Relaxed structures from a DFT study of interstitial C at the coincidence interface of Al-terminated θ-CuAl2(001) with two sheets of graphene

They can include metastable forms and reference structures, such as a clean host or a free molecule. Learned potentials proposed many of the starting structures, and made any amorphous part.

A slab (Al60C80Cu30), relaxed in r2SCAN+rVV10 with the first 58 atoms held:
170
Lattice="5.9905 5.9905 0 -11.981 5.9905 0 0 0 29.23" pbc="T T F"
C -1.664 1.918 9.841
C -3.055 2.309 9.832
C 0.729 2.502 9.838
C -0.66 2.914 9.816
C -5.859 3.106 9.823
C -1.061 4.307 9.814
C -2.451 4.716 9.832
C -7.655 4.902 9.823
C 1.332 4.911 9.85
C -9.041 5.315 9.835
C -0.06 5.302 9.836
C -5.254 5.507 9.826
C 3.722 5.499 9.838
C 2.335 5.91 9.822
C -11.84 6.102 9.85
C -2.864 6.102 9.829
C -4.254 6.506 9.815
C -9.45 6.704 9.817
C -10.842 7.105 9.822
C 1.934 7.302 9.817
C -8.452 7.706 9.832
C 0.545 7.71 9.835
C -4.659 7.897 9.829
C -6.044 8.309 9.832
C -2.257 8.504 9.838
C -8.843 9.097 9.841
C -1.26 9.5 9.814
C -6.454 9.7 9.814
C -7.846 10.1 9.816
C -5.459 10.701 9.836
C 1.737 3.51 9.893
C -3.456 3.708 9.882
C -4.858 4.113 9.86
C -6.648 5.902 9.86
C 4.729 6.506 9.893
C -0.46 6.701 9.895
C -1.862 7.109 9.878
C -7.053 7.305 9.882
C -3.652 8.898 9.878
C -4.059 10.301 9.895
Cu -1.098 0.675 12.141
Cu 1.895 3.673 12.141
Cu -3.961 3.789 12.129
Cu -6.971 6.799 12.129
Cu -0.973 6.787 12.128
Cu -3.974 9.788 12.128
Al -3.086 1.701 13.387
Al -0.11 2.755 13.391
Al -7.935 4.728 13.38
Al -1.942 4.727 13.384
Al 3.975 4.66 13.391
Al -10.982 5.792 13.383
Al -4.933 5.828 13.38
Al 1.022 5.769 13.383
Al -9.06 7.675 13.387
Al -3.03 7.73 13.375
Al -6.034 8.819 13.384
Al -0.043 8.815 13.38
C 0.07 0.109 6.49
C -0.333 1.502 6.489
C -1.727 1.905 6.489
C 2.063 2.101 6.488
C 0.67 2.505 6.489
C -4.527 2.7 6.489
C -5.92 3.104 6.489
C 3.066 3.104 6.489
C -2.13 3.3 6.489
C -3.524 3.703 6.49
C 0.266 3.898 6.488
C -1.128 4.302 6.488
C -6.324 4.497 6.488
C 2.662 4.497 6.489
C -7.717 4.901 6.489
C 1.268 4.901 6.489
C -3.927 5.096 6.489
C 5.058 5.096 6.488
C -5.321 5.5 6.489
C 3.665 5.5 6.489
C -10.517 5.696 6.49
C -1.531 5.695 6.49
C -2.925 6.099 6.489
C -8.121 6.294 6.489
C 0.865 6.295 6.49
C -9.514 6.698 6.488
C -0.528 6.698 6.491
C -5.725 6.894 6.489
C 3.261 6.894 6.488
C -7.118 7.297 6.49
C 1.868 7.297 6.488
C -3.329 7.493 6.488
C -4.722 7.896 6.488
C -0.932 8.092 6.49
C -2.326 8.495 6.49
C -7.522 8.691 6.489
C -5.126 9.29 6.489
C -6.519 9.693 6.488
C -2.73 9.889 6.49
C -4.123 10.292 6.491
Cu -1.041 0.731 14.517
Cu 1.951 3.73 14.519
Cu -3.998 3.766 14.506
Cu -6.995 6.763 14.504
Cu -1.005 6.763 14.51
Cu -3.997 9.755 14.511
Al 1.015 1.69 15.718
Al -1.968 2.795 15.708
Al -6.048 4.715 15.696
Al -0.078 4.702 15.717
Al -9.046 5.807 15.709
Al -3.054 5.809 15.711
Al 2.909 5.786 15.718
Al -4.951 7.705 15.709
Al 1.036 7.705 15.711
Al -7.963 8.791 15.706
Al -1.953 8.804 15.715
Al -6.062 10.686 15.715
Cu -1.028 0.75 16.915
Cu 1.969 3.743 16.917
Cu -4.008 3.759 16.908
Cu -7.002 6.753 16.905
Cu -1.011 6.753 16.911
Cu -4.007 9.749 16.911
Al -3.048 1.724 18.093
Al -0.058 2.782 18.103
Al -7.97 4.722 18.094
Al -1.979 4.722 18.096
Al 4.001 4.713 18.101
Al -10.973 5.782 18.093
Al -4.976 5.785 18.088
Al 1.011 5.781 18.095
Al -9.035 7.713 18.092
Al -3.042 7.717 18.09
Al -6.038 8.78 18.093
Al -0.048 8.781 18.096
Cu -1.019 0.754 19.312
Cu -4.011 3.754 19.304
Cu 1.974 3.751 19.313
Cu -7.007 6.75 19.303
Cu -1.017 6.751 19.309
Cu -4.01 9.744 19.308
Al 1.029 1.704 20.479
Al -1.96 2.805 20.473
Al -6.063 4.702 20.465
Al -0.074 4.703 20.477
Al -9.056 5.802 20.472
Al -3.066 5.801 20.474
Al 2.924 5.8 20.48
Al -4.959 7.694 20.471
Al 1.031 7.696 20.475
Al -7.953 8.796 20.472
Al -1.961 8.796 20.477
Al -6.061 10.69 20.474
Cu -4.012 3.752 21.749
Cu -7.009 6.75 21.749
Cu -1.015 0.757 21.76
Cu 1.979 3.754 21.759
Cu -1.019 6.751 21.758
Cu -4.01 9.742 21.753
Al -3.093 1.683 22.719
Al -0.098 2.835 22.721
Al -7.929 4.681 22.72
Al -1.94 4.676 22.72
Al 4.06 4.669 22.72
Al -10.917 5.822 22.719
Al -4.945 5.813 22.721
Al 1.06 5.83 22.719
Al -9.084 7.671 22.718
Al -3.109 7.659 22.712
Al -6.08 8.815 22.722
Al -0.097 8.828 22.718

A slab (Al60C81Cu30), relaxed in r2SCAN+rVV10 with the first 58 atoms held:
171
Lattice="5.9905 5.9905 0 -11.981 5.9905 0 0 0 29.23" pbc="T T F"
C -1.664 1.918 9.841
C -3.055 2.309 9.832
C 0.729 2.502 9.838
C -0.66 2.914 9.816
C -5.859 3.106 9.823
C -1.061 4.307 9.814
C -2.451 4.716 9.832
C -7.655 4.902 9.823
C 1.332 4.911 9.85
C -9.041 5.315 9.835
C -0.06 5.302 9.836
C -5.254 5.507 9.826
C 3.722 5.499 9.838
C 2.335 5.91 9.822
C -11.84 6.102 9.85
C -2.864 6.102 9.829
C -4.254 6.506 9.815
C -9.45 6.704 9.817
C -10.842 7.105 9.822
C 1.934 7.302 9.817
C -8.452 7.706 9.832
C 0.545 7.71 9.835
C -4.659 7.897 9.829
C -6.044 8.309 9.832
C -2.257 8.504 9.838
C -8.843 9.097 9.841
C -1.26 9.5 9.814
C -6.454 9.7 9.814
C -7.846 10.1 9.816
C -5.459 10.701 9.836
C 1.737 3.51 9.893
C -3.456 3.708 9.882
C -4.858 4.113 9.86
C -6.648 5.902 9.86
C 4.729 6.506 9.893
C -0.46 6.701 9.895
C -1.862 7.109 9.878
C -7.053 7.305 9.882
C -3.652 8.898 9.878
C -4.059 10.301 9.895
Cu -1.098 0.675 12.141
Cu 1.895 3.673 12.141
Cu -3.961 3.789 12.129
Cu -6.971 6.799 12.129
Cu -0.973 6.787 12.128
Cu -3.974 9.788 12.128
Al -3.086 1.701 13.387
Al -0.11 2.755 13.391
Al -7.935 4.728 13.38
Al -1.942 4.727 13.384
Al 3.975 4.66 13.391
Al -10.982 5.792 13.383
Al -4.933 5.828 13.38
Al 1.022 5.769 13.383
Al -9.06 7.675 13.387
Al -3.03 7.73 13.375
Al -6.034 8.819 13.384
Al -0.043 8.815 13.38
C -0.389 1.347 5.58
C -0.012 0.025 6.402
C -1.71 1.724 6.402
C 0.562 2.298 6.4
C -4.574 2.546 6.446
C -2.181 3.165 6.426
C -3.56 3.55 6.442
C 0.187 3.755 6.424
C -1.193 4.166 6.433
C 2.592 4.327 6.438
C 1.191 4.732 6.438
C 3.586 5.321 6.429
C -10.551 5.545 6.428
C 0.809 6.137 6.449
C -9.551 6.533 6.434
C 3.199 6.713 6.423
C 1.832 7.132 6.438
C -9.961 7.913 6.424
C -7.579 8.535 6.448
C -8.984 8.917 6.438
C -5.18 9.142 6.447
C -6.583 9.558 6.438
C -4.176 10.156 6.443
C -7.002 10.925 6.423
C -6.364 4.348 6.458
C -7.757 4.749 6.455
C -3.971 4.949 6.454
C -5.365 5.354 6.458
C -1.587 5.558 6.451
C -2.977 5.959 6.455
C -8.158 6.139 6.45
C -0.577 6.553 6.456
C -5.77 6.746 6.459
C -7.163 7.149 6.455
C -3.378 7.352 6.458
C -4.774 7.761 6.455
C -0.98 7.946 6.46
C -2.372 8.351 6.459
C 0.035 8.942 6.455
C -2.777 9.745 6.455
C -0.392 1.344 7.138
Cu -1.041 0.732 14.516
Cu 1.951 3.73 14.518
Cu -3.998 3.766 14.506
Cu -6.995 6.763 14.503
Cu -1.005 6.763 14.509
Cu -3.997 9.755 14.51
Al 1.016 1.689 15.718
Al -1.968 2.795 15.707
Al -6.048 4.715 15.696
Al -0.078 4.703 15.717
Al -9.046 5.807 15.709
Al -3.055 5.809 15.71
Al 2.909 5.786 15.718
Al -4.951 7.705 15.709
Al 1.036 7.705 15.71
Al -7.963 8.791 15.706
Al -1.953 8.804 15.715
Al -6.062 10.685 15.715
Cu -1.028 0.75 16.913
Cu 1.969 3.743 16.916
Cu -4.008 3.759 16.907
Cu -7.002 6.753 16.905
Cu -1.011 6.753 16.91
Cu -4.007 9.749 16.91
Al -3.048 1.724 18.092
Al -0.058 2.782 18.102
Al -7.969 4.723 18.094
Al -1.979 4.723 18.095
Al 4.001 4.714 18.1
Al -10.972 5.782 18.092
Al -4.976 5.785 18.087
Al 1.012 5.781 18.094
Al -9.035 7.713 18.091
Al -3.042 7.717 18.09
Al -6.038 8.78 18.093
Al -0.048 8.781 18.095
Cu -1.018 0.754 19.31
Cu -4.01 3.755 19.304
Cu 1.975 3.751 19.312
Cu -7.006 6.751 19.302
Cu -1.016 6.751 19.308
Cu -4.01 9.745 19.307
Al 1.03 1.704 20.478
Al -1.96 2.805 20.471
Al -6.063 4.702 20.466
Al -0.074 4.703 20.476
Al -9.055 5.803 20.471
Al -3.065 5.802 20.473
Al 2.925 5.801 20.478
Al -4.958 7.695 20.471
Al 1.032 7.697 20.474
Al -7.952 8.796 20.471
Al -1.961 8.797 20.475
Al -6.061 10.69 20.474
Cu -4.012 3.753 21.748
Cu -7.008 6.749 21.748
Cu -1.014 0.757 21.758
Cu 1.979 3.755 21.757
Cu -1.018 6.75 21.757
Cu -4.011 9.743 21.752
Al -3.089 1.686 22.719
Al -0.099 2.834 22.72
Al -7.929 4.679 22.719
Al -1.94 4.676 22.718
Al 4.058 4.671 22.72
Al -10.914 5.826 22.717
Al -4.939 5.818 22.717
Al 1.063 5.833 22.717
Al -9.08 7.674 22.718
Al -3.103 7.664 22.713
Al -6.082 8.816 22.72
Al -0.097 8.827 22.717

A slab (Al60C80Cu30), relaxed in r2SCAN+rVV10 with the first 58 atoms held:
170
Lattice="5.9905 5.9905 0 -11.981 5.9905 0 0 0 29.23" pbc="T T F"
C -1.664 1.918 9.841
C -3.055 2.309 9.832
C 0.729 2.502 9.838
C -0.66 2.914 9.816
C -5.859 3.106 9.823
C -1.061 4.307 9.814
C -2.451 4.716 9.832
C -7.655 4.902 9.823
C 1.332 4.911 9.85
C -9.041 5.315 9.835
C -0.06 5.302 9.836
C -5.254 5.507 9.826
C 3.722 5.499 9.838
C 2.335 5.91 9.822
C -11.84 6.102 9.85
C -2.864 6.102 9.829
C -4.254 6.506 9.815
C -9.45 6.704 9.817
C -10.842 7.105 9.822
C 1.934 7.302 9.817
C -8.452 7.706 9.832
C 0.545 7.71 9.835
C -4.659 7.897 9.829
C -6.044 8.309 9.832
C -2.257 8.504 9.838
C -8.843 9.097 9.841
C -1.26 9.5 9.814
C -6.454 9.7 9.814
C -7.846 10.1 9.816
C -5.459 10.701 9.836
C 1.737 3.51 9.893
C -3.456 3.708 9.882
C -4.858 4.113 9.86
C -6.648 5.902 9.86
C 4.729 6.506 9.893
C -0.46 6.701 9.895
C -1.862 7.109 9.878
C -7.053 7.305 9.882
C -3.652 8.898 9.878
C -4.059 10.301 9.895
Cu -1.098 0.675 12.141
Cu 1.895 3.673 12.141
Cu -3.961 3.789 12.129
Cu -6.971 6.799 12.129
Cu -0.973 6.787 12.128
Cu -3.974 9.788 12.128
Al -3.086 1.701 13.387
Al -0.11 2.755 13.391
Al -7.935 4.728 13.38
Al -1.942 4.727 13.384
Al 3.975 4.66 13.391
Al -10.982 5.792 13.383
Al -4.933 5.828 13.38
Al 1.022 5.769 13.383
Al -9.06 7.675 13.387
Al -3.03 7.73 13.375
Al -6.034 8.819 13.384
Al -0.043 8.815 13.38
C -0.25 1.462 6.485
C -1.644 1.865 6.485
C 0.752 2.464 6.484
C -4.444 2.66 6.485
C -5.837 3.063 6.485
C -2.047 3.259 6.485
C -3.441 3.662 6.486
C 0.349 3.858 6.484
C -1.045 4.261 6.484
C -6.241 4.457 6.484
C 2.745 4.457 6.485
C -7.634 4.861 6.484
C 1.352 4.86 6.485
C -3.844 5.056 6.485
C -5.238 5.459 6.484
C 3.748 5.46 6.485
C -10.434 5.655 6.486
C -1.448 5.655 6.485
C -11.828 6.059 6.485
C -2.842 6.059 6.484
C -8.038 6.254 6.485
C 0.948 6.254 6.485
C -9.431 6.658 6.484
C -0.445 6.658 6.487
C -5.642 6.853 6.485
C 3.344 6.853 6.484
C -7.035 7.257 6.486
C 1.951 7.257 6.484
C -3.246 7.452 6.484
C -4.639 7.856 6.484
C -9.835 8.051 6.484
C -0.849 8.051 6.486
C -2.243 8.455 6.485
C -7.439 8.65 6.485
C -8.832 9.054 6.485
C -5.043 9.249 6.485
C -6.436 9.653 6.484
C -2.647 9.848 6.486
C -4.04 10.252 6.487
C -6.84 11.046 6.484
Cu -1.041 0.732 14.517
Cu 1.951 3.73 14.519
Cu -3.998 3.766 14.507
Cu -6.995 6.763 14.504
Cu -1.005 6.763 14.51
Cu -3.997 9.755 14.51
Al 1.016 1.689 15.718
Al -1.968 2.795 15.708
Al -6.048 4.715 15.697
Al -0.078 4.703 15.717
Al -9.046 5.807 15.709
Al -3.054 5.808 15.711
Al 2.909 5.786 15.718
Al -4.951 7.705 15.709
Al 1.036 7.705 15.711
Al -7.963 8.79 15.706
Al -1.952 8.804 15.715
Al -6.062 10.686 15.715
Cu -1.028 0.75 16.915
Cu 1.969 3.743 16.916
Cu -4.007 3.758 16.909
Cu -7.001 6.752 16.905
Cu -1.011 6.753 16.911
Cu -4.007 9.749 16.91
Al -3.048 1.724 18.094
Al -0.058 2.781 18.102
Al -7.969 4.721 18.093
Al -1.979 4.722 18.097
Al 4.001 4.714 18.101
Al -10.973 5.782 18.093
Al -4.976 5.784 18.089
Al 1.012 5.78 18.095
Al -9.034 7.712 18.092
Al -3.042 7.717 18.09
Al -6.038 8.78 18.093
Al -0.047 8.78 18.097
Cu -1.018 0.753 19.312
Cu -4.009 3.754 19.307
Cu 1.976 3.75 19.312
Cu -7.006 6.749 19.302
Cu -1.016 6.749 19.309
Cu -4.009 9.744 19.306
Al 1.03 1.704 20.477
Al -1.959 2.803 20.475
Al -6.061 4.7 20.468
Al -0.072 4.701 20.476
Al -9.055 5.803 20.472
Al -3.065 5.801 20.477
Al 2.924 5.8 20.481
Al -4.959 7.694 20.468
Al 1.031 7.696 20.475
Al -7.95 8.794 20.471
Al -1.959 8.796 20.475
Al -6.06 10.688 20.474
Cu -7.01 6.747 21.749
Cu -1.017 0.755 21.76
Cu -4.01 3.754 21.753
Cu 1.982 3.756 21.757
Cu -1.021 6.749 21.758
Cu -4.009 9.745 21.751
Al -3.097 1.681 22.719
Al -0.088 2.825 22.726
Al -7.925 4.675 22.718
Al -1.929 4.667 22.716
Al 4.068 4.661 22.716
Al -10.918 5.825 22.718
Al -4.941 5.821 22.719
Al 1.056 5.827 22.721
Al -9.083 7.673 22.718
Al -3.105 7.667 22.714
Al -6.072 8.807 22.725
Al -0.093 8.822 22.721

A slab (Al60C81Cu30), relaxed in r2SCAN+rVV10 with the first 58 atoms held:
171
Lattice="5.9905 5.9905 0 -11.981 5.9905 0 0 0 29.23" pbc="T T F"
C -1.664 1.918 9.841
C -3.055 2.309 9.832
C 0.729 2.502 9.838
C -0.66 2.914 9.816
C -5.859 3.106 9.823
C -1.061 4.307 9.814
C -2.451 4.716 9.832
C -7.655 4.902 9.823
C 1.332 4.911 9.85
C -9.041 5.315 9.835
C -0.06 5.302 9.836
C -5.254 5.507 9.826
C 3.722 5.499 9.838
C 2.335 5.91 9.822
C -11.84 6.102 9.85
C -2.864 6.102 9.829
C -4.254 6.506 9.815
C -9.45 6.704 9.817
C -10.842 7.105 9.822
C 1.934 7.302 9.817
C -8.452 7.706 9.832
C 0.545 7.71 9.835
C -4.659 7.897 9.829
C -6.044 8.309 9.832
C -2.257 8.504 9.838
C -8.843 9.097 9.841
C -1.26 9.5 9.814
C -6.454 9.7 9.814
C -7.846 10.1 9.816
C -5.459 10.701 9.836
C 1.737 3.51 9.893
C -3.456 3.708 9.882
C -4.858 4.113 9.86
C -6.648 5.902 9.86
C 4.729 6.506 9.893
C -0.46 6.701 9.895
C -1.862 7.109 9.878
C -7.053 7.305 9.882
C -3.652 8.898 9.878
C -4.059 10.301 9.895
Cu -1.098 0.675 12.141
Cu 1.895 3.673 12.141
Cu -3.961 3.789 12.129
Cu -6.971 6.799 12.129
Cu -0.973 6.787 12.128
Cu -3.974 9.788 12.128
Al -3.086 1.701 13.387
Al -0.11 2.755 13.391
Al -7.935 4.728 13.38
Al -1.942 4.727 13.384
Al 3.975 4.66 13.391
Al -10.982 5.792 13.383
Al -4.933 5.828 13.38
Al 1.022 5.769 13.383
Al -9.06 7.675 13.387
Al -3.03 7.73 13.375
Al -6.034 8.819 13.384
Al -0.043 8.815 13.38
C -0.395 1.487 5.58
C -0.018 0.165 6.401
C -1.717 1.864 6.4
C 2.013 2.063 6.424
C 0.555 2.438 6.399
C -4.58 2.686 6.445
C 2.99 3.068 6.437
C -2.187 3.306 6.425
C -3.566 3.69 6.441
C 0.18 3.895 6.422
C -1.199 4.306 6.432
C 2.585 4.467 6.437
C 1.185 4.873 6.436
C 4.972 5.075 6.423
C 3.58 5.462 6.428
C -10.558 5.686 6.427
C 0.803 6.278 6.448
C -9.557 6.674 6.434
C 3.193 6.854 6.422
C 1.825 7.273 6.437
C -7.585 8.675 6.448
C -5.186 9.283 6.447
C -6.59 9.698 6.438
C -4.183 10.297 6.443
C -5.962 3.093 6.454
C -6.37 4.489 6.457
C -7.764 4.889 6.455
C -3.977 5.09 6.453
C -5.372 5.495 6.458
C -1.593 5.699 6.45
C -2.984 6.1 6.455
C -8.164 6.28 6.451
C -0.584 6.694 6.455
C -5.776 6.886 6.459
C -7.17 7.289 6.455
C -3.384 7.493 6.458
C -4.78 7.902 6.455
C -0.986 8.087 6.459
C -2.378 8.492 6.459
C -2.783 9.886 6.455
C -0.398 1.485 7.138
Cu -1.041 0.732 14.516
Cu 1.951 3.73 14.518
Cu -3.998 3.766 14.506
Cu -6.995 6.763 14.503
Cu -1.005 6.763 14.509
Cu -3.997 9.755 14.51
Al 1.016 1.689 15.718
Al -1.968 2.795 15.708
Al -6.048 4.715 15.696
Al -0.078 4.703 15.717
Al -9.046 5.807 15.709
Al -3.055 5.809 15.71
Al 2.909 5.786 15.718
Al -4.951 7.705 15.709
Al 1.036 7.705 15.71
Al -7.963 8.791 15.706
Al -1.953 8.804 15.715
Al -6.062 10.686 15.715
Cu -1.028 0.75 16.913
Cu 1.969 3.743 16.916
Cu -4.008 3.759 16.907
Cu -7.002 6.753 16.905
Cu -1.011 6.753 16.91
Cu -4.007 9.749 16.91
Al -3.048 1.724 18.092
Al -0.058 2.782 18.102
Al -7.97 4.723 18.094
Al -1.979 4.723 18.095
Al 4.001 4.714 18.1
Al -10.973 5.782 18.093
Al -4.976 5.785 18.087
Al 1.011 5.781 18.094
Al -9.035 7.713 18.091
Al -3.042 7.717 18.09
Al -6.038 8.78 18.093
Al -0.048 8.781 18.095
Cu -1.019 0.754 19.31
Cu -4.01 3.755 19.304
Cu 1.974 3.751 19.311
Cu -7.006 6.751 19.302
Cu -1.016 6.751 19.307
Cu -4.01 9.745 19.307
Al 1.03 1.705 20.478
Al -1.96 2.805 20.471
Al -6.063 4.702 20.466
Al -0.074 4.703 20.476
Al -9.055 5.803 20.471
Al -3.065 5.802 20.473
Al 2.925 5.801 20.478
Al -4.959 7.695 20.471
Al 1.032 7.697 20.474
Al -7.952 8.796 20.471
Al -1.961 8.797 20.475
Al -6.061 10.69 20.475
Cu -4.013 3.753 21.748
Cu -7.008 6.749 21.748
Cu -1.015 0.757 21.759
Cu 1.978 3.755 21.757
Cu -1.018 6.75 21.756
Cu -4.011 9.743 21.752
Al -3.09 1.686 22.719
Al -0.099 2.834 22.72
Al -7.929 4.679 22.719
Al -1.94 4.676 22.718
Al 4.058 4.671 22.72
Al -10.914 5.827 22.716
Al -4.939 5.818 22.717
Al 1.063 5.832 22.717
Al -9.08 7.675 22.718
Al -3.103 7.664 22.713
Al -6.083 8.816 22.72
Al -0.098 8.827 22.717

A slab (Al60C80Cu30), relaxed in r2SCAN+rVV10 with the first 58 atoms held:
170
Lattice="5.9905 5.9905 0 -11.981 5.9905 0 0 0 29.23" pbc="T T F"
C -1.664 1.918 9.841
C -3.055 2.309 9.832
C 0.729 2.502 9.838
C -0.66 2.914 9.816
C -5.859 3.106 9.823
C -1.061 4.307 9.814
C -2.451 4.716 9.832
C -7.655 4.902 9.823
C 1.332 4.911 9.85
C -9.041 5.315 9.835
C -0.06 5.302 9.836
C -5.254 5.507 9.826
C 3.722 5.499 9.838
C 2.335 5.91 9.822
C -11.84 6.102 9.85
C -2.864 6.102 9.829
C -4.254 6.506 9.815
C -9.45 6.704 9.817
C -10.842 7.105 9.822
C 1.934 7.302 9.817
C -8.452 7.706 9.832
C 0.545 7.71 9.835
C -4.659 7.897 9.829
C -6.044 8.309 9.832
C -2.257 8.504 9.838
C -8.843 9.097 9.841
C -1.26 9.5 9.814
C -6.454 9.7 9.814
C -7.846 10.1 9.816
C -5.459 10.701 9.836
C 1.737 3.51 9.893
C -3.456 3.708 9.882
C -4.858 4.113 9.86
C -6.648 5.902 9.86
C 4.729 6.506 9.893
C -0.46 6.701 9.895
C -1.862 7.109 9.878
C -7.053 7.305 9.882
C -3.652 8.898 9.878
C -4.059 10.301 9.895
Cu -1.098 0.675 12.141
Cu 1.895 3.673 12.141
Cu -3.961 3.789 12.129
Cu -6.971 6.799 12.129
Cu -0.973 6.787 12.128
Cu -3.974 9.788 12.128
Al -3.086 1.701 13.387
Al -0.11 2.755 13.391
Al -7.935 4.728 13.38
Al -1.942 4.727 13.384
Al 3.975 4.66 13.391
Al -10.982 5.792 13.383
Al -4.933 5.828 13.38
Al 1.022 5.769 13.383
Al -9.06 7.675 13.387
Al -3.03 7.73 13.375
Al -6.034 8.819 13.384
Al -0.043 8.815 13.38
C 0.078 0.083 6.485
C -0.326 1.476 6.484
C -1.719 1.88 6.484
C 2.07 2.076 6.483
C 0.677 2.479 6.484
C -4.519 2.675 6.484
C -5.913 3.078 6.484
C 3.073 3.078 6.484
C -2.123 3.274 6.484
C -3.516 3.677 6.485
C 0.273 3.873 6.483
C -1.12 4.276 6.483
C -6.316 4.472 6.483
C 2.669 4.472 6.484
C -7.71 4.875 6.484
C 1.276 4.875 6.485
C -3.92 5.071 6.485
C 5.065 5.071 6.484
C -5.314 5.474 6.484
C 3.672 5.474 6.484
C -10.51 5.67 6.485
C -1.524 5.67 6.485
C -2.917 6.073 6.484
C -8.114 6.269 6.484
C 0.872 6.269 6.485
C -9.507 6.672 6.484
C -0.521 6.673 6.486
C -5.717 6.868 6.484
C 3.268 6.868 6.483
C -7.111 7.271 6.485
C 1.875 7.271 6.484
C -3.321 7.467 6.484
C -4.715 7.87 6.484
C -0.925 8.066 6.486
C -2.318 8.469 6.485
C -7.514 8.665 6.484
C -5.118 9.264 6.485
C -6.512 9.668 6.483
C -2.722 9.863 6.485
C -4.115 10.267 6.486
Cu -1.041 0.731 14.517
Cu 1.951 3.73 14.519
Cu -3.998 3.766 14.506
Cu -6.995 6.763 14.504
Cu -1.005 6.763 14.51
Cu -3.997 9.755 14.511
Al 1.015 1.689 15.718
Al -1.968 2.795 15.708
Al -6.048 4.715 15.697
Al -0.078 4.703 15.717
Al -9.046 5.807 15.71
Al -3.055 5.809 15.711
Al 2.909 5.786 15.718
Al -4.951 7.705 15.71
Al 1.036 7.705 15.711
Al -7.963 8.791 15.706
Al -1.953 8.804 15.715
Al -6.062 10.686 15.716
Cu -1.028 0.75 16.915
Cu 1.969 3.743 16.916
Cu -4.008 3.759 16.908
Cu -7.002 6.753 16.906
Cu -1.011 6.753 16.911
Cu -4.007 9.749 16.911
Al -3.048 1.725 18.094
Al -0.058 2.781 18.102
Al -7.97 4.723 18.095
Al -1.979 4.723 18.096
Al 4.001 4.714 18.101
Al -10.973 5.782 18.094
Al -4.976 5.785 18.088
Al 1.012 5.781 18.095
Al -9.036 7.712 18.092
Al -3.042 7.718 18.091
Al -6.038 8.78 18.094
Al -0.048 8.781 18.096
Cu -1.018 0.754 19.312
Cu -4.01 3.755 19.304
Cu 1.974 3.751 19.312
Cu -7.006 6.75 19.303
Cu -1.016 6.751 19.308
Cu -4.01 9.745 19.309
Al 1.03 1.705 20.479
Al -1.96 2.805 20.473
Al -6.062 4.702 20.466
Al -0.074 4.703 20.476
Al -9.054 5.803 20.473
Al -3.065 5.802 20.474
Al 2.925 5.801 20.479
Al -4.959 7.695 20.472
Al 1.032 7.697 20.474
Al -7.953 8.796 20.47
Al -1.961 8.797 20.477
Al -6.062 10.69 20.477
Cu -4.012 3.753 21.749
Cu -7.008 6.748 21.749
Cu -1.015 0.756 21.761
Cu 1.977 3.755 21.757
Cu -1.018 6.751 21.757
Cu -4.012 9.743 21.755
Al -3.091 1.684 22.72
Al -0.099 2.835 22.721
Al -7.928 4.678 22.72
Al -1.94 4.677 22.72
Al 4.056 4.67 22.721
Al -10.911 5.83 22.716
Al -4.94 5.816 22.719
Al 1.061 5.831 22.718
Al -9.077 7.679 22.721
Al -3.104 7.663 22.714
Al -6.085 8.816 22.721
Al -0.096 8.826 22.719
